Relaxed crystal structures

SrZnO2 (P3m1), relaxed in r2SCAN:
{"group": "P3m1", "cell": {"a": 3.489, "c": 5.645}, "sites": [["Sr", "1a", 0, 0, 0], ["O", "1b", "1/3", "2/3", 0.3147], ["Zn", "1c", "2/3", "1/3", 0.4626], ["O", "1c", "2/3", "1/3", 0.7903]]}

SrZnO2 (I-4m2), relaxed in r2SCAN:
{"group": "I-4m2", "cell": {"a": 3.12, "c": 10.837}, "sites": [["Zn", "2a", 0, 0, 0], ["Sr", "2d", 0, 0.5, 0.75], ["O", "4f", 0, 0.5, 0.1169]]}

SrCdO2 (P3m1), relaxed in r2SCAN:
{"group": "P3m1", "cell": {"a": 3.637, "c": 5.916}, "sites": [["Sr", "1a", 0, 0, 0], ["O", "1b", "1/3", "2/3", 0.2894], ["Cd", "1c", "2/3", "1/3", 0.4618], ["O", "1c", "2/3", "1/3", 0.8136]]}
